Relaxed structures from a DFT study of these cases:
- tetrakis(ethylmethylamido)hafnium adsorbed on dried amorphous SiO2, with strained, exposed Si and 1.4 free OH per nm²
- the reaction Hf(NEtMe)4 → Hf(NEtMe)3* + NEtMe* (with further changes of bonds, opening one of the surface's Si-O bonds; Hf(NEtMe)4 = tetrakis(ethylmethylamido)hafnium) on dried amorphous SiO2, with strained, exposed Si and 1.4 free OH per nm²
- the reaction O-H* + Hf(NEtMe)4 → O-Hf(NEtMe)3* + HNEtMe (Hf(NEtMe)4 = tetrakis(ethylmethylamido)hafnium) on dried amorphous SiO2, with strained, exposed Si and 1.4 free OH per nm²

They can include metastable forms and reference structures, such as a clean host or a free molecule. Learned potentials proposed many of the starting structures, and made any amorphous part.

A slab (C12H40HfN4O58Si29), relaxed in r2SCAN+rVV10 with the first 34 atoms held:
144
Lattice="12.0481 0 0 -0.1842 12.0409 0 0 0 32.5" pbc="T T F"
H 6.495 8.504 6
H 1.397 2.37 6.221
H 5.891 4.253 6.189
H 11.44 11.547 6.236
O 0.269 11.59 6.618
O 0.771 2.226 6.933
O 8.161 3.645 7.092
H 10.634 4.226 7.212
Si 6.606 3.958 7.436
Si 6.571 8.685 7.449
Si 0.771 0.764 7.654
O 7.192 10.182 7.744
H 2.94 4.14 7.884
Si 9.444 3.98 8.027
O 5.941 2.668 8.148
O 7.549 7.546 8.092
O 5.076 8.57 8.086
O 2.237 0.405 8.21
O 6.488 5.182 8.481
O 9.145 0.083 8.704
O 11.695 0.874 8.784
O 9.067 5.368 8.81
O 3.884 10.753 8.875
O 9.703 2.679 8.951
Si 7.654 6.183 8.968
Si 7.948 10.878 9
Si 3.326 0.06 9.346
Si 10.2 1.178 9.301
Si 4.285 9.267 9.312
O 8.806 9.659 9.647
O 2.968 8.441 9.835
O 6.863 11.426 10.101
O 5.329 9.28 10.562
O 2.308 11.819 10.685
Si 2.919 4.257 9.365
O 2.999 5.856 9.503
Si 5.341 2.518 9.647
O 4.493 1.138 9.656
O 4.285 3.677 10.006
O 1.68 3.599 10.231
O 7.366 6.471 10.526
Si 2.888 7.022 10.583
O 6.577 2.71 10.678
O 10.313 1.031 10.898
Si 9.253 9.545 11.21
O 1.458 6.802 11.311
O 10.762 10.035 11.475
O 4.176 7.054 11.585
O 9.066 8.037 11.745
Si 7.135 11.585 11.676
Si 1.288 3.239 11.787
O 9.09 3.166 11.838
Si 5.057 8.392 11.925
Si 7.563 2.584 11.954
O 11.745 2.971 11.986
Si 7.776 7.086 11.953
O 8.233 10.474 12.047
O 7.883 0.997 12.063
Si 10.347 2.133 12.091
Si 2.069 0.261 12.177
O 2.103 1.9 12.262
O 6.493 7.935 12.528
O 0.362 11.856 12.494
O 1.68 4.56 12.695
O 5.856 11.478 12.652
Si 1.214 6.131 12.761
Si 11.445 10.597 12.842
O 8.158 5.955 13.019
O 4.196 9.247 12.978
O 6.88 3.136 13.293
O 11.722 6.191 13.283
O 0.391 9.409 13.35
O 2.874 11.595 13.268
O 10.201 1.354 13.499
O 1.999 7.173 13.76
O 10.286 10.989 13.903
Si 3.616 10.344 14.011
Si 6.142 11.853 14.237
Si 1.267 8.513 14.372
Si 9.451 0.208 14.47
O 7.749 11.49 14.499
Si 8.334 5.759 14.625
O 6.178 1.327 14.716
Si 7.252 2.747 14.88
Si 11.402 6.441 14.875
H 6.822 7.377 14.867
O 2.476 9.51 14.896
O 4.891 10.943 14.879
O 8.159 4.228 15.055
O 9.806 6.356 15.074
O 8.583 1.774 15.237
H -0.041 4.383 15.444
O 7.22 6.678 15.393
O 0.104 7.84 15.351
H 9.019 9.445 15.45
H 0.027 0.41 15.603
O 0.099 5.281 15.754
H 11.174 1.885 15.985
N 10.056 0.087 16.208
H 11.107 10.417 16.248
C 11.332 0.848 16.28
H 4.964 1.62 16.35
C 9.111 9.702 16.502
N 6.655 2.871 16.666
C 10.179 10.755 16.72
H 4.58 3.274 16.837
H 10.222 3.651 16.942
H 6.277 4.942 16.916
H 8.135 10.028 16.86
C 5.27 2.437 16.989
H 9.397 8.798 17.042
H 5.467 11.643 17.061
Hf 8.416 1.358 17.24
H 11.719 0.816 17.299
H 7.909 4.45 17.283
C 6.871 4.161 17.4
H 10.393 10.867 17.79
H 6.113 10.213 17.867
H 5.203 2.124 18.031
C 10.272 3.628 18.037
C 5.935 11.292 17.977
H 0.178 4.516 18.061
H 0.214 2.755 18.2
N 7.172 12.003 18.233
H 9.787 4.56 18.37
N 9.49 2.489 18.526
C 11.724 3.656 18.501
H 5.211 11.428 18.789
C 6.529 4.101 18.882
H 5.457 4.111 19.071
H 8.171 10.38 19.12
C 7.93 11.431 19.343
H 6.951 3.214 19.36
H 6.958 4.978 19.373
H 8.902 11.944 19.413
H 11.791 3.741 19.586
C 9.459 2.457 19.98
H 8.668 1.802 20.342
H 10.405 2.111 20.413
H 9.258 3.46 20.381
H 6.353 10.852 20.715
C 7.225 11.507 20.694
H 7.068 0.482 20.905
H 7.897 11.192 21.494

A slab (C12H40HfN4O58Si29), relaxed in r2SCAN+rVV10 with the first 34 atoms held:
144
Lattice="12.0481 0 0 -0.1842 12.0409 0 0 0 32.5" pbc="T T F"
H 6.495 8.504 6
H 1.397 2.37 6.221
H 5.891 4.253 6.189
H 11.44 11.547 6.236
O 0.269 11.59 6.618
O 0.771 2.226 6.933
O 8.161 3.645 7.092
H 10.634 4.226 7.212
Si 6.606 3.958 7.436
Si 6.571 8.685 7.449
Si 0.771 0.764 7.654
O 7.192 10.182 7.744
H 2.94 4.14 7.884
Si 9.444 3.98 8.027
O 5.941 2.668 8.148
O 7.549 7.546 8.092
O 5.076 8.57 8.086
O 2.237 0.405 8.21
O 6.488 5.182 8.481
O 9.145 0.083 8.704
O 11.695 0.874 8.784
O 9.067 5.368 8.81
O 3.884 10.753 8.875
O 9.703 2.679 8.951
Si 7.654 6.183 8.968
Si 7.948 10.878 9
Si 3.326 0.06 9.346
Si 10.2 1.178 9.301
Si 4.285 9.267 9.312
O 8.806 9.659 9.647
O 2.968 8.441 9.835
O 6.863 11.426 10.101
O 5.329 9.28 10.562
O 2.308 11.819 10.685
Si 2.857 4.226 9.374
O 2.836 5.831 9.497
O 4.49 1.156 9.667
Si 5.334 2.549 9.658
O 4.256 3.701 9.993
O 1.655 3.504 10.263
O 7.402 6.513 10.525
Si 2.861 7.005 10.579
O 6.556 2.817 10.707
O 10.253 0.986 10.89
Si 9.358 9.633 11.173
O 1.496 6.797 11.432
O 10.923 9.952 11.391
O 4.234 6.965 11.467
Si 7.166 11.608 11.676
Si 1.275 3.138 11.83
O 9.038 8.182 11.771
Si 7.775 7.198 11.926
Si 5.019 8.345 11.867
Si 7.505 2.658 12.027
O 9.092 3.084 11.957
O 8.512 10.758 11.967
O 11.742 2.797 12.077
Si 2.16 0.198 12.221
O 7.617 1.063 12.157
Si 10.312 2.001 12.15
O 2.138 1.834 12.319
O 6.458 7.984 12.51
O 0.48 11.717 12.565
O 1.665 4.473 12.711
O 5.992 11.155 12.676
O 4.003 9.112 12.837
Si 11.659 10.369 12.782
Si 1.268 6.052 12.856
O 8.205 6.141 13.041
O 0.624 9.172 13.182
O 6.874 3.409 13.313
O 3.014 11.546 13.282
O 10.097 1.046 13.449
O 11.812 6.15 13.468
O 2.135 7.002 13.883
O 10.521 10.622 13.925
Si 3.663 10.204 13.976
Si 6.215 11.492 14.288
Si 1.424 8.408 14.377
Si 9.464 11.809 14.358
O 7.889 11.287 14.476
H 4.759 2.608 14.555
Si 8.376 6.344 14.645
H 6.678 7.79 14.626
O 5.021 10.471 14.826
O 6.153 0.872 14.911
H 11.954 1.839 14.929
Si 7.408 3.472 14.871
O 2.544 9.452 14.923
Si 11.412 6.585 15.006
O 9.843 6.897 15.044
O 8.466 2.323 15.193
O 8.147 4.877 15.235
O 7.323 7.425 15.239
H 4.27 4.135 15.325
O 0.27 7.901 15.415
C 4.731 3.152 15.491
H 10.669 2.771 15.711
C 11.483 2.074 15.884
N 6.094 3.323 16.034
N 9.852 0.072 16.089
O 11.685 5.392 16.068
H 4.106 2.587 16.185
H 0.538 5.238 16.356
H 8.929 10.135 16.394
H 4.167 0.11 16.506
Hf 7.59 1.063 16.523
H 0.183 2.566 16.509
H 11.876 0.117 16.647
C 11.035 0.823 16.615
H 5.754 5.314 16.675
H 10.663 10.317 16.679
C 9.688 10.799 16.795
H 7.246 9.412 16.864
C 6.081 4.355 17.101
H 9.195 3.634 17.324
H 5.558 9.526 17.286
N 6.608 11.364 17.31
H 7.099 4.5 17.451
C 6.548 9.937 17.513
C 4.099 11.811 17.534
H 3.831 10.755 17.58
H 10.788 1.066 17.652
H 9.49 10.959 17.857
C 5.713 0.009 18.017
H 5.876 1.115 17.967
H 4.141 3.93 18.005
H 3.586 0.32 18.171
N 8.352 1.933 18.241
C 9.08 3.189 18.312
C 5.195 3.996 18.279
H 6.786 9.67 18.556
H 5.5 3.047 18.72
H 10.091 3.03 18.72
H 8.598 3.934 18.961
H 5.289 4.765 19.049
H 5.596 11.85 19.101
H 8.012 0.228 19.394
C 8.374 1.251 19.532
H 9.422 1.165 19.868
H 6.509 1.966 20.387
C 7.568 1.919 20.645
H 7.913 2.934 20.844
H 7.663 1.349 21.572

A slab (C12H40HfN4O58Si29), relaxed in r2SCAN+rVV10 with the first 34 atoms held:
144
Lattice="12.0481 0 0 -0.1842 12.0409 0 0 0 32.5" pbc="T T F"
H 6.495 8.504 6
H 1.397 2.37 6.221
H 5.891 4.253 6.189
H 11.44 11.547 6.236
O 0.269 11.59 6.618
O 0.771 2.226 6.933
O 8.161 3.645 7.092
H 10.634 4.226 7.212
Si 6.606 3.958 7.436
Si 6.571 8.685 7.449
Si 0.771 0.764 7.654
O 7.192 10.182 7.744
H 2.94 4.14 7.884
Si 9.444 3.98 8.027
O 5.941 2.668 8.148
O 7.549 7.546 8.092
O 5.076 8.57 8.086
O 2.237 0.405 8.21
O 6.488 5.182 8.481
O 9.145 0.083 8.704
O 11.695 0.874 8.784
O 9.067 5.368 8.81
O 3.884 10.753 8.875
O 9.703 2.679 8.951
Si 7.654 6.183 8.968
Si 7.948 10.878 9
Si 3.326 0.06 9.346
Si 10.2 1.178 9.301
Si 4.285 9.267 9.312
O 8.806 9.659 9.647
O 2.968 8.441 9.835
O 6.863 11.426 10.101
O 5.329 9.28 10.562
O 2.308 11.819 10.685
Si 2.926 4.268 9.373
O 2.963 5.865 9.55
O 4.49 1.148 9.661
Si 5.351 2.523 9.657
O 4.303 3.697 10
O 1.701 3.597 10.247
O 7.348 6.482 10.515
Si 2.86 7.04 10.625
O 6.58 2.721 10.71
O 10.349 1.015 10.884
Si 9.244 9.538 11.21
O 1.45 6.821 11.406
O 10.758 10.031 11.451
O 4.155 7.084 11.621
O 9.065 8.026 11.746
Si 7.138 11.598 11.676
Si 1.32 3.249 11.806
O 9.149 3.152 11.831
Si 7.767 7.081 11.943
Si 5.061 8.408 11.937
O 7.943 0.996 12.023
Si 7.617 2.582 11.955
O 11.78 2.969 11.991
O 8.206 10.454 12.042
Si 10.399 2.109 12.075
Si 2.081 0.271 12.177
O 2.13 1.907 12.274
O 6.493 7.931 12.532
O 0.372 11.863 12.489
O 1.716 4.563 12.725
O 5.85 11.583 12.654
Si 11.473 10.579 12.805
Si 1.24 6.126 12.863
O 8.125 5.908 12.973
O 4.244 9.292 13.003
O 0.476 9.412 13.249
O 7.018 3.118 13.341
O 2.897 11.628 13.267
O 10.298 1.25 13.438
O 11.787 6.121 13.493
O 2.029 7.188 13.844
O 10.302 10.904 13.885
Si 3.654 10.398 14.022
Si 6.165 11.926 14.247
Si 9.498 0.153 14.434
Si 1.302 8.572 14.359
O 7.768 11.505 14.418
Si 8.32 5.76 14.579
O 6.261 1.39 14.796
H 11.452 2.545 14.844
H 6.665 7.226 14.819
Si 7.44 2.696 14.918
O 2.502 9.57 14.898
O 4.919 11.016 14.894
O 9.692 6.583 14.977
Si 11.311 6.611 14.991
O 8.328 4.223 15.068
O 8.775 1.698 15.154
O 7.085 6.527 15.329
O 0.081 8.012 15.328
H 0.594 3.666 15.517
H 0.035 0.116 15.665
H 0.8 1.935 15.733
C 0.053 2.734 15.697
H 9.252 9.907 16.05
H 11.441 10.498 16.061
O 11.772 5.647 16.209
N 9.869 11.912 16.246
C 11.308 11.545 16.341
H 11.218 4.869 16.369
H 6.339 4.715 16.643
C 9.064 10.733 16.744
H 8.008 10.983 16.651
N 7.248 2.792 16.798
N 11.315 2.804 16.94
H 5.431 1.679 17.021
H 6.888 0.715 17.111
Hf 9.489 1.907 17.082
H 8.73 5.124 17.306
C 6.46 1.685 17.386
C 6.821 4.096 17.399
H 11.688 11.682 17.354
H 2.039 2.429 17.572
H 0.453 4.275 17.867
C 7.952 4.891 18.034
C 0.091 3.262 18.072
H 6.064 3.881 18.158
C 9.344 10.289 18.165
H 8.799 9.359 18.336
C 1.304 2.387 18.376
H 7.569 5.84 18.413
H 10.399 10.084 18.351
H 1.035 1.34 18.53
H 6.457 1.755 18.471
H 11.024 0.739 18.798
H 8.41 4.351 18.863
H 8.987 11.02 18.89
H 11.496 3.338 18.951
N 9.206 1.781 19.108
H 1.792 2.746 19.285
C 10.393 1.102 19.619
H 7.449 2.659 19.776
H 10.13 0.219 20.216
H 11.029 1.749 20.231
C 8.286 2.096 20.187
H 7.869 1.168 20.611
H 9.39 3.814 20.921
C 8.9 2.921 21.316
H 9.635 2.356 21.89
H 8.118 3.239 22.007

A slab (C12H40HfN4O58Si29), relaxed in r2SCAN+rVV10 with the first 34 atoms held:
144
Lattice="12.0481 0 0 -0.1842 12.0409 0 0 0 32.5" pbc="T T F"
H 6.495 8.504 6
H 1.397 2.37 6.221
H 5.891 4.253 6.189
H 11.44 11.547 6.236
O 0.269 11.59 6.618
O 0.771 2.226 6.933
O 8.161 3.645 7.092
H 10.634 4.226 7.212
Si 6.606 3.958 7.436
Si 6.571 8.685 7.449
Si 0.771 0.764 7.654
O 7.192 10.182 7.744
H 2.94 4.14 7.884
Si 9.444 3.98 8.027
O 5.941 2.668 8.148
O 7.549 7.546 8.092
O 5.076 8.57 8.086
O 2.237 0.405 8.21
O 6.488 5.182 8.481
O 9.145 0.083 8.704
O 11.695 0.874 8.784
O 9.067 5.368 8.81
O 3.884 10.753 8.875
O 9.703 2.679 8.951
Si 7.654 6.183 8.968
Si 7.948 10.878 9
Si 3.326 0.06 9.346
Si 10.2 1.178 9.301
Si 4.285 9.267 9.312
O 8.806 9.659 9.647
O 2.968 8.441 9.835
O 6.863 11.426 10.101
O 5.329 9.28 10.562
O 2.308 11.819 10.685
Si 2.857 4.225 9.374
O 2.838 5.83 9.498
O 4.49 1.155 9.667
Si 5.334 2.549 9.659
O 4.256 3.699 9.993
O 1.655 3.505 10.263
O 7.401 6.513 10.524
Si 2.862 7.005 10.579
O 6.555 2.817 10.709
O 10.252 0.986 10.89
Si 9.359 9.633 11.173
O 1.497 6.796 11.431
O 10.923 9.952 11.389
O 4.234 6.966 11.469
Si 7.167 11.607 11.676
Si 1.274 3.139 11.831
O 9.04 8.181 11.77
Si 7.776 7.198 11.925
Si 5.02 8.346 11.868
Si 7.504 2.657 12.029
O 9.091 3.084 11.96
O 8.513 10.757 11.968
O 11.742 2.797 12.077
Si 2.161 0.198 12.221
O 7.618 1.062 12.158
Si 10.311 2.002 12.151
O 2.138 1.834 12.32
O 6.46 7.986 12.509
O 0.48 11.717 12.564
O 1.665 4.473 12.711
O 5.994 11.154 12.678
O 4.005 9.113 12.839
Si 11.66 10.369 12.78
Si 1.269 6.051 12.856
O 8.206 6.139 13.039
O 0.627 9.172 13.18
O 6.871 3.405 13.317
O 3.014 11.546 13.282
O 10.097 1.045 13.449
O 11.812 6.15 13.467
O 2.135 7.002 13.883
O 10.522 10.62 13.923
Si 3.664 10.205 13.977
Si 6.218 11.491 14.29
Si 1.424 8.408 14.376
Si 9.466 11.806 14.357
O 7.892 11.283 14.477
H 4.754 2.59 14.574
Si 8.376 6.346 14.642
H 6.693 7.809 14.612
O 5.021 10.472 14.828
O 6.159 0.872 14.914
H 11.94 1.858 14.924
Si 7.404 3.472 14.875
O 2.543 9.453 14.923
Si 11.415 6.583 15.006
O 9.845 6.89 15.044
O 8.468 2.328 15.198
O 8.132 4.883 15.237
O 7.329 7.437 15.231
H 4.265 4.121 15.338
O 0.27 7.902 15.414
C 4.729 3.14 15.507
H 10.666 2.779 15.733
C 11.482 2.08 15.888
N 6.095 3.316 16.043
N 9.858 0.07 16.087
O 11.695 5.391 16.068
H 4.109 2.578 16.207
H 0.548 5.249 16.362
H 8.941 10.132 16.394
H 4.174 0.113 16.531
Hf 7.596 1.063 16.527
H 0.189 2.565 16.509
H 11.888 0.116 16.624
C 11.045 0.819 16.608
H 5.744 5.304 16.685
H 10.674 10.319 16.678
H 7.244 9.414 16.818
C 9.698 10.799 16.794
C 6.083 4.348 17.109
H 9.19 3.64 17.332
H 5.573 9.522 17.299
N 6.622 11.36 17.309
H 7.103 4.503 17.449
C 6.57 9.931 17.497
H 3.855 10.739 17.58
C 4.115 11.797 17.552
H 10.808 1.051 17.65
H 9.499 10.958 17.856
H 5.89 1.101 17.991
H 4.158 3.894 18.028
C 5.546 12.036 18.03
H 3.602 0.29 18.203
N 8.363 1.93 18.245
C 9.084 3.189 18.319
C 5.211 3.983 18.296
H 6.843 9.65 18.528
H 5.539 3.044 18.743
H 10.098 3.035 18.721
H 8.598 3.927 18.973
H 5.293 4.76 19.058
H 5.62 11.824 19.111
H 8.032 0.217 19.389
C 8.399 1.237 19.53
H 9.452 1.145 19.852
H 6.55 1.962 20.411
C 7.611 1.9 20.659
H 7.969 2.909 20.868
H 7.709 1.317 21.578

A slab (C12H40HfN4O58Si29), relaxed in r2SCAN+rVV10 with the first 34 atoms held:
144
Lattice="12.0481 0 0 -0.1842 12.0409 0 0 0 32.5" pbc="T T F"
H 6.495 8.504 6
H 1.397 2.37 6.221
H 5.891 4.253 6.189
H 11.44 11.547 6.236
O 0.269 11.59 6.618
O 0.771 2.226 6.933
O 8.161 3.645 7.092
H 10.634 4.226 7.212
Si 6.606 3.958 7.436
Si 6.571 8.685 7.449
Si 0.771 0.764 7.654
O 7.192 10.182 7.744
H 2.94 4.14 7.884
Si 9.444 3.98 8.027
O 5.941 2.668 8.148
O 7.549 7.546 8.092
O 5.076 8.57 8.086
O 2.237 0.405 8.21
O 6.488 5.182 8.481
O 9.145 0.083 8.704
O 11.695 0.874 8.784
O 9.067 5.368 8.81
O 3.884 10.753 8.875
O 9.703 2.679 8.951
Si 7.654 6.183 8.968
Si 7.948 10.878 9
Si 3.326 0.06 9.346
Si 10.2 1.178 9.301
Si 4.285 9.267 9.312
O 8.806 9.659 9.647
O 2.968 8.441 9.835
O 6.863 11.426 10.101
O 5.329 9.28 10.562
O 2.308 11.819 10.685
Si 3.069 4.287 9.323
O 3.049 5.883 9.452
O 4.475 1.167 9.662
Si 5.399 2.5 9.677
O 4.439 3.752 9.999
O 1.869 3.553 10.122
O 7.269 6.424 10.514
Si 2.835 7.013 10.552
O 6.588 2.576 10.807
O 10.354 1.091 10.896
O 1.371 6.761 11.211
Si 9.011 9.475 11.269
O 11.702 3.346 11.376
Si 1.256 3.304 11.595
O 4.087 7.031 11.592
O 8.913 7.945 11.749
O 10.453 10.024 11.652
Si 6.99 11.549 11.727
O 9.086 3.169 11.776
Si 10.51 2.379 11.867
Si 4.953 8.381 11.917
Si 7.673 2.4 12.016
Si 7.616 7.01 11.967
Si 1.866 0.243 12.078
O 8.026 0.828 12.08
O 7.88 10.267 12.131
O 1.771 1.87 12.176
H 4.633 2.058 12.189
O 0.185 11.749 12.171
O 1.65 4.552 12.59
O 6.345 7.855 12.554
O 5.627 11.704 12.601
Si 1.111 6.096 12.673
Si 11.333 10.616 12.848
O 4.016 9.264 12.884
O 7.975 5.849 13.018
C 4.471 2.541 13.149
H 3.476 2.965 13.137
O 2.492 11.477 13.216
O 10.939 1.902 13.34
H 5.175 3.371 13.258
O 11.641 6.113 13.255
O 0.183 9.379 13.389
O 7.256 2.792 13.542
O 1.872 7.157 13.655
Si 3.271 10.248 13.932
O 10.456 11.379 13.994
Si 5.461 0.104 14.168
N 4.577 1.557 14.204
Si 1.088 8.426 14.342
Si 10.585 0.878 14.559
Si 8.449 5.681 14.558
O 9.035 4.18 14.818
Si 11.264 6.408 14.838
O 4.381 10.944 14.843
Si 8.169 2.799 14.904
O 9.673 6.692 14.887
O 2.27 9.386 14.888
O 9.117 1.449 14.999
H 2.05 2.279 14.983
H 2.937 3.805 15.017
O 6.757 0.046 15.115
H 0.901 11.82 15.118
H 6.519 6.543 15.297
O 0.041 7.719 15.365
C 4.158 2.064 15.515
C 2.84 2.831 15.498
O 7.197 5.915 15.554
H 11.2 4.366 15.666
O 11.716 5.171 15.778
N 11.599 0.974 15.902
H 4.931 2.726 15.931
H 8.927 10.461 15.942
C 0.717 0.11 16.092
H 4.072 1.21 16.195
O 7.393 2.702 16.299
H 1.524 0.716 16.52
H 2.519 3.014 16.526
H 11.641 10.246 16.488
H 8.113 8.232 16.731
H 6.811 9.435 16.719
Hf 7.272 0.766 16.847
H 10.463 2.472 16.854
C 11.372 1.889 17.009
C 8.79 10.272 17.013
C 0.275 10.942 16.976
H 0.162 2.586 17.124
C 7.76 9.159 17.189
H 1.209 10.418 17.185
H 9.761 9.93 17.39
H 3.811 10.929 17.397
N 8.421 11.52 17.686
H -0.169 11.235 17.929
H 11.242 1.348 17.953
N 5.812 0.808 18.247
H 5.526 2.89 18.219
H 7.569 8.954 18.246
H 4.029 1.974 18.407
C 3.798 11.155 18.466
C 5.094 1.997 18.674
H 5.904 10.846 18.745
H 3.025 11.904 18.651
C 5.171 11.639 18.925
H 3.51 10.248 19.004
C 8.796 11.546 19.085
H 9.888 11.53 19.215
H 8.603 0.41 19.57
H 8.391 10.689 19.642
H 5.155 2.11 19.766
H 5.158 11.815 20.012

A slab (C12H40HfN4O58Si29), relaxed in r2SCAN+rVV10 with the first 34 atoms held:
144
Lattice="12.0481 0 0 -0.1842 12.0409 0 0 0 32.5" pbc="T T F"
H 6.495 8.504 6
H 1.397 2.37 6.221
H 5.891 4.253 6.189
H 11.44 11.547 6.236
O 0.269 11.59 6.618
O 0.771 2.226 6.933
O 8.161 3.645 7.092
H 10.634 4.226 7.212
Si 6.606 3.958 7.436
Si 6.571 8.685 7.449
Si 0.771 0.764 7.654
O 7.192 10.182 7.744
H 2.94 4.14 7.884
Si 9.444 3.98 8.027
O 5.941 2.668 8.148
O 7.549 7.546 8.092
O 5.076 8.57 8.086
O 2.237 0.405 8.21
O 6.488 5.182 8.481
O 9.145 0.083 8.704
O 11.695 0.874 8.784
O 9.067 5.368 8.81
O 3.884 10.753 8.875
O 9.703 2.679 8.951
Si 7.654 6.183 8.968
Si 7.948 10.878 9
Si 3.326 0.06 9.346
Si 10.2 1.178 9.301
Si 4.285 9.267 9.312
O 8.806 9.659 9.647
O 2.968 8.441 9.835
O 6.863 11.426 10.101
O 5.329 9.28 10.562
O 2.308 11.819 10.685
Si 2.871 4.261 9.365
O 2.922 5.857 9.511
Si 5.313 2.539 9.636
O 4.49 1.145 9.659
O 4.241 3.681 9.999
O 1.63 3.593 10.23
O 7.428 6.465 10.541
O 6.554 2.779 10.65
Si 2.869 7.029 10.597
O 10.267 1.034 10.915
Si 9.307 9.571 11.191
O 1.453 6.844 11.361
O 10.844 10.022 11.39
O 4.194 7.023 11.552
Si 7.161 11.596 11.659
O 9.05 3.181 11.833
Si 1.261 3.251 11.797
O 9.074 8.096 11.769
Si 7.512 2.64 11.938
Si 5.07 8.363 11.911
O 11.716 2.934 12.018
Si 7.819 7.089 11.984
O 8.386 10.619 12.016
O 7.748 1.048 12.079
Si 10.291 2.148 12.099
Si 2.119 0.285 12.184
O 2.118 1.927 12.255
O 6.507 7.921 12.505
O 0.399 11.89 12.498
O 5.91 11.297 12.62
O 1.642 4.588 12.681
Si 11.571 10.546 12.744
Si 1.214 6.172 12.818
O 4.148 9.212 12.921
O 8.282 5.98 13.044
O 0.577 9.404 13.176
O 6.807 3.244 13.253
O 2.953 11.622 13.253
O 11.765 6.28 13.418
O 10.034 1.381 13.554
O 2.062 7.189 13.796
O 10.389 10.885 13.83
Si 3.663 10.326 13.98
H 4.64 4.49 14.08
Si 6.124 11.725 14.189
H 0.247 2.183 14.287
Si 1.369 8.581 14.338
Si 9.54 0.001 14.361
O 7.764 11.595 14.45
O 5.829 1.178 14.52
Si 8.755 5.784 14.605
Si 6.636 2.589 14.747
H 1.432 3.381 14.828
O 9.55 4.395 14.847
O 2.533 9.572 14.902
O 4.97 10.776 14.871
Si 11.414 6.733 14.978
O 9.815 6.979 15
C 0.815 2.532 15.15
H 3.7 3.426 15.129
C 4.46 4.222 15.124
O 0.184 8.119 15.346
H 1.51 1.723 15.418
H 3.025 5.794 15.427
O 7.999 2.216 15.469
H 0.039 0.234 15.624
H 6.82 5.2 15.577
O 7.459 5.954 15.556
N 5.724 3.703 15.683
C 3.942 5.429 15.886
H 4.674 6.241 15.876
N 10.006 0.349 16.036
Hf 9.86 2.829 16.043
H 11.821 4.71 15.965
O -0.047 5.681 16.037
N 11.976 2.909 16.239
H 8.549 9.897 16.224
H 11.223 10.791 16.299
C 11.186 11.88 16.339
H 8.078 0.275 16.857
H 3.709 5.185 16.923
C 5.604 3.336 17.1
H 1.506 3.988 17.096
C 8.867 11.882 17.076
C 8.773 10.365 17.184
H 11.662 0.176 17.332
H 4.708 2.727 17.279
H 6.483 2.771 17.412
C 0.736 3.271 17.416
H 2.028 1.506 17.458
H 8.045 4.873 17.476
H 9.686 9.917 17.574
H 5.543 4.225 17.729
N 9.465 3.411 17.922
H 7.964 10.109 17.87
H 9.379 0.251 18.036
H 10.151 6.08 17.994
C 1.433 2.12 18.136
H 0.102 3.814 18.119
C 8.655 4.557 18.323
H 0.727 1.465 18.65
H 10.644 1.861 18.724
C 9.48 5.751 18.79
H 2.113 2.524 18.89
C 9.995 2.677 19.054
H 7.96 4.245 19.117
H 8.822 6.582 19.052
H 9.187 2.239 19.658
H 10.601 3.308 19.716
H 10.085 5.515 19.669

A slab (H8O58Si29), relaxed in r2SCAN+rVV10 with the first 34 atoms held:
95
Lattice="12.0481 0 0 -0.1842 12.0409 0 0 0 32.5" pbc="T T F"
H 6.495 8.504 6
H 1.397 2.37 6.221
H 5.891 4.253 6.189
H 11.44 11.547 6.236
O 0.269 11.59 6.618
O 0.771 2.226 6.933
O 8.161 3.645 7.092
H 10.634 4.226 7.212
Si 6.606 3.958 7.436
Si 6.571 8.685 7.449
Si 0.771 0.764 7.654
O 7.192 10.182 7.744
H 2.94 4.14 7.884
Si 9.444 3.98 8.027
O 5.941 2.668 8.148
O 7.549 7.546 8.092
O 5.076 8.57 8.086
O 2.237 0.405 8.21
O 6.488 5.182 8.481
O 9.145 0.083 8.704
O 11.695 0.874 8.784
O 9.067 5.368 8.81
O 3.884 10.753 8.875
O 9.703 2.679 8.951
Si 7.654 6.183 8.968
Si 7.948 10.878 9
Si 3.326 0.06 9.346
Si 10.2 1.178 9.301
Si 4.285 9.267 9.312
O 8.806 9.659 9.647
O 2.968 8.441 9.835
O 6.863 11.426 10.101
O 5.329 9.28 10.562
O 2.308 11.819 10.685
Si 3.054 4.285 9.359
O 3.132 5.878 9.517
O 4.478 1.137 9.642
Si 5.373 2.464 9.632
O 4.418 3.694 10.027
O 1.827 3.619 10.2
O 7.367 6.403 10.545
O 6.683 2.409 10.582
Si 2.866 7.03 10.591
O 10.397 1.059 10.875
O 1.398 6.76 11.227
Si 9.113 9.492 11.26
O 9.153 3.203 11.589
O 10.552 10.104 11.633
Si 1.381 3.316 11.74
O 4.084 7.116 11.669
Si 7.05 11.575 11.704
Si 7.726 2.481 11.787
O 11.815 3.174 11.75
O 8.998 7.968 11.775
Si 10.488 2.292 11.925
Si 7.708 7.004 12.009
Si 5.027 8.421 11.955
O 8.143 0.883 12.138
O 7.964 10.311 12.077
Si 1.992 0.279 12.153
O 2.06 1.919 12.239
O 0.273 11.891 12.438
O 6.43 7.872 12.524
O 5.74 11.872 12.609
O 1.761 4.619 12.666
Si 1.164 6.154 12.721
Si 11.275 10.752 12.942
O 4.262 9.371 13.004
O 7.017 3.066 13.079
O 8.014 5.873 13.123
O 11.692 6.09 13.289
O 2.76 11.611 13.255
O 10.346 1.613 13.351
O 1.874 7.316 13.636
O 0.141 9.575 13.582
O 10.081 11.315 13.933
Si 9.181 0.549 13.986
Si 3.539 10.406 14.02
Si 6.181 0.042 14.266
Si 1.119 8.565 14.396
O 7.586 11.666 14.37
Si 7.343 2.693 14.635
Si 8.205 5.687 14.741
O 6.107 1.586 14.875
Si 11.366 6.29 14.898
O 2.402 9.526 14.858
O 4.774 11.146 14.856
O 8.666 1.819 14.956
O 9.77 6.019 15.081
O 7.64 4.197 15.225
O 0.019 7.734 15.325
H 6.43 6.797 15.543
O 7.388 6.81 15.567
O 0.119 5.201 15.793
H 11.782 4.328 15.883
